Relaxed surfaces of GeHf2SnPt2 (P-4m2)

Miller indices refer to the conventional cell with roughly a = 4.4 Å, c = 6.2 Å. A slab's termination, or an adsorbate's site, needn't be the most stable one. Unless it was free, the lattice is the bulk crystal's, which may come from another functional.

A (101) slab (4 Ge, 8 Hf, 8 Pt and 4 Sn atoms), relaxed in r2SCAN+rVV10 with the first 12 atoms held:
24
Lattice="4.3993 0 0 0 7.6261 0 0 0 27.5772" pbc="T T F"
Ge 0 2.55 11.093
Sn 2.2 6.363 11.093
Pt 0 0.049 12.02
Pt 2.2 3.783 11.964
Hf 2.2 1.281 12.89
Hf 0 5.094 12.89
Ge 0 0.013 14.687
Sn 2.2 3.826 14.687
Pt 2.2 1.245 15.558
Pt 0 5.137 15.613
Hf 0 2.557 16.484
Hf 2.2 6.37 16.484
Sn 2.2 1.275 7.595
Ge 0 5.092 7.908
Pt 2.2 6.327 8.407
Pt 0 2.579 8.474
Hf 0 0.027 9.247
Hf 2.2 3.803 9.266
Sn 2.2 1.295 18.28
Ge 0 5.094 18.268
Pt 0 2.601 19.246
Pt 2.2 6.339 19.209
Hf 2.2 3.865 19.985
Hf 0 7.609 19.959

A (110) slab (5 Ge, 10 Hf, 10 Pt and 5 Sn atoms), relaxed in r2SCAN+rVV10:
30
Lattice="6.2216 0 0 0 6.2292 0 0 0 30.5539" pbc="T T F"
Pt 1.768 1.346 7.948
Sn 6.166 3.146 8.789
Hf 3.167 3.225 9.095
Ge 3.274 6.036 9.096
Hf 6.113 6.162 9.119
Pt 4.68 1.539 10.651
Pt 1.491 4.695 10.653
Hf 6.191 3.119 12.149
Sn 3.084 3.11 12.172
Hf 3.087 6.228 12.163
Ge 6.198 6.225 12.179
Pt 1.529 1.505 13.716
Pt 4.637 4.722 13.718
Ge 3.083 0 15.277
Hf 6.195 0 15.277
Hf 3.082 3.115 15.277
Sn 6.195 3.115 15.277
Pt 4.637 1.507 16.836
Pt 1.529 4.724 16.838
Hf 3.087 0.001 18.391
Ge 6.198 0.004 18.375
Sn 3.084 3.12 18.382
Hf 6.191 3.11 18.405
Pt 1.491 1.534 19.901
Pt 4.68 4.691 19.903
Hf 6.113 0.067 21.435
Ge 3.274 0.193 21.458
Hf 3.167 3.005 21.459
Sn 6.166 3.083 21.765
Pt 1.768 4.883 22.606

A (001) slab (6 Ge, 12 Hf, 12 Pt and 6 Sn atoms), relaxed in r2SCAN+rVV10 with the first 22 atoms held:
36
Lattice="6.2216 0 0 0 6.2216 0 0 0 33.6877" pbc="T T F"
Hf 0 0 12.124
Sn 3.111 0 12.124
Sn 0 3.111 12.124
Hf 3.111 3.111 12.124
Pt 4.666 1.555 13.729
Pt 1.555 4.666 13.729
Ge 0 0 15.238
Hf 3.111 0 15.238
Hf 0 3.111 15.238
Ge 3.111 3.111 15.238
Pt 1.555 1.555 16.747
Pt 4.666 4.666 16.747
Hf 0 0 18.353
Sn 3.111 0 18.353
Sn 0 3.111 18.353
Hf 3.111 3.111 18.353
Pt 4.666 1.555 19.958
Pt 1.555 4.666 19.958
Ge 0 0 21.468
Hf 3.111 0 21.468
Hf 0 3.111 21.468
Ge 3.111 3.111 21.468
Pt 4.666 1.555 7.993
Ge 3.044 3.177 8.968
Hf 0.167 3.277 9.018
Hf 2.944 6.055 9.018
Ge 0.066 6.155 8.968
Pt 1.555 1.555 10.551
Pt 4.666 4.666 10.551
Pt 1.555 1.555 22.933
Pt 4.666 4.666 22.933
Hf 3.105 3.116 24.468
Hf 0.005 6.216 24.468
Sn 3.255 0.145 24.766
Sn 6.077 2.966 24.766
Pt 1.555 4.666 25.864

A (100) slab (4 Ge, 8 Hf, 8 Pt and 4 Sn atoms), relaxed in r2SCAN+rVV10 with the first 12 atoms held:
24
Lattice="4.3993 0 0 0 6.2292 0 0 0 30.3976" pbc="T T F"
Ge 0 0 11.899
Pt 2.2 1.509 11.899
Hf 0 3.115 11.899
Hf 2.2 0 14.099
Sn 2.2 3.115 14.099
Pt 0 4.72 14.099
Ge 0 0 16.299
Pt 2.2 1.509 16.299
Hf 0 3.115 16.299
Hf 2.2 0 18.498
Sn 2.2 3.115 18.498
Pt 0 4.72 18.498
Hf 0 3.197 7.487
Ge 0 0.155 7.565
Pt 2.2 1.637 7.589
Hf 2.2 0.017 9.667
Sn 2.2 3.152 9.728
Pt 0 4.7 9.708
Ge 0 0.027 20.669
Pt 2.2 1.488 20.692
Hf 0 3.1 20.734
Pt 0 4.713 22.722
Hf 2.2 6.197 22.797
Sn 2.2 2.966 23.209

A (201) slab (5 Ge, 10 Hf, 10 Pt and 5 Sn atoms), relaxed in r2SCAN+rVV10 with the first 10 atoms held:
30
Lattice="4.3993 0 0 0 13.2124 0 0 0 25.3707" pbc="T T F"
Pt 0 3.718 11.146
Hf 2.2 5.141 11.648
Ge 0 11.748 11.648
Pt 2.2 13.171 12.151
Hf 0 1.472 12.685
Sn 2.2 8.078 12.685
Pt 0 9.592 13.22
Ge 0 4.409 13.722
Hf 2.2 11.015 13.722
Pt 2.2 5.832 14.225
Ge 0 0.319 7.9
Pt 2.2 1.608 8.155
Hf 0 3.168 8.579
Sn 2.2 9.621 8.64
Pt 0 11.107 9.138
Hf 2.2 12.532 9.519
Ge 0 5.917 9.627
Pt 2.2 7.288 10.059
Hf 0 8.775 10.534
Sn 2.2 2.24 10.679
Hf 0 7.311 14.745
Sn 2.2 0.782 14.759
Pt 0 2.286 15.326
Ge 0 10.341 15.738
Hf 2.2 3.736 15.808
Pt 2.2 11.741 16.336
Hf 0 13.189 16.728
Sn 2.2 6.446 17.076
Pt 0 8.205 17.164
Hf 2.2 9.518 17.663

A (112) slab (5 Ge, 10 Hf, 10 Pt and 5 Sn atoms), relaxed in r2SCAN+rVV10:
30
Lattice="6.2216 0 0 0 8.804 0 0 0 23.8721" pbc="T T F"
Sn 3.237 2.232 7.239
Ge 3.176 6.59 7.451
Hf 0.009 2.242 7.6
Hf 6.133 6.586 7.562
Pt 1.557 8.771 7.621
Pt 1.482 4.456 7.697
Hf 3.097 0.026 9.702
Sn 6.194 0.004 9.738
Hf 3.097 4.392 9.705
Pt 4.704 6.567 9.734
Pt 4.688 2.246 9.757
Ge 6.184 4.412 9.755
Ge 3.111 2.209 11.936
Hf 6.219 2.209 11.936
Pt 1.542 4.369 11.903
Hf 0.017 6.611 11.936
Sn 3.108 6.611 11.936
Pt 1.542 0.049 11.969
Ge 6.184 0.006 14.117
Pt 4.688 2.173 14.115
Sn 6.194 4.414 14.134
Pt 4.704 6.655 14.138
Hf 3.097 0.027 14.167
Hf 3.097 4.392 14.17
Pt 1.482 8.766 16.175
Hf 0.009 2.176 16.272
Pt 1.557 4.451 16.252
Hf 6.133 6.636 16.31
Ge 3.176 6.633 16.422
Sn 3.237 2.187 16.633

A (112) slab (5 Ge, 10 Hf, 10 Pt and 5 Sn atoms), relaxed in r2SCAN+rVV10:
30
Lattice="6.2216 0 0 0 8.804 0 0 0 23.8721" pbc="T T F"
Sn 3.2 2.238 7.256
Hf 6.22 2.239 7.578
Hf 6.215 6.589 7.551
Pt 1.55 8.793 7.63
Pt 1.47 4.435 7.719
Ge 2.954 6.598 7.666
Hf 3.132 0.044 9.71
Hf 3.134 4.377 9.713
Pt 4.718 6.569 9.705
Sn 6.215 0.005 9.752
Pt 4.706 2.242 9.761
Ge 6.203 4.408 9.772
Hf 0.026 2.209 11.936
Ge 3.126 2.209 11.936
Pt 1.567 4.371 11.903
Hf 0.032 6.611 11.936
Sn 3.127 6.611 11.936
Pt 1.567 0.047 11.969
Ge 6.203 0.011 14.1
Pt 4.706 2.176 14.111
Sn 6.215 4.414 14.121
Hf 3.134 0.041 14.159
Hf 3.132 4.375 14.162
Pt 4.718 6.653 14.168
Pt 1.55 4.429 16.242
Ge 2.954 6.624 16.206
Pt 1.47 8.787 16.153
Hf 6.22 2.18 16.294
Hf 6.215 6.634 16.321
Sn 3.2 2.18 16.616
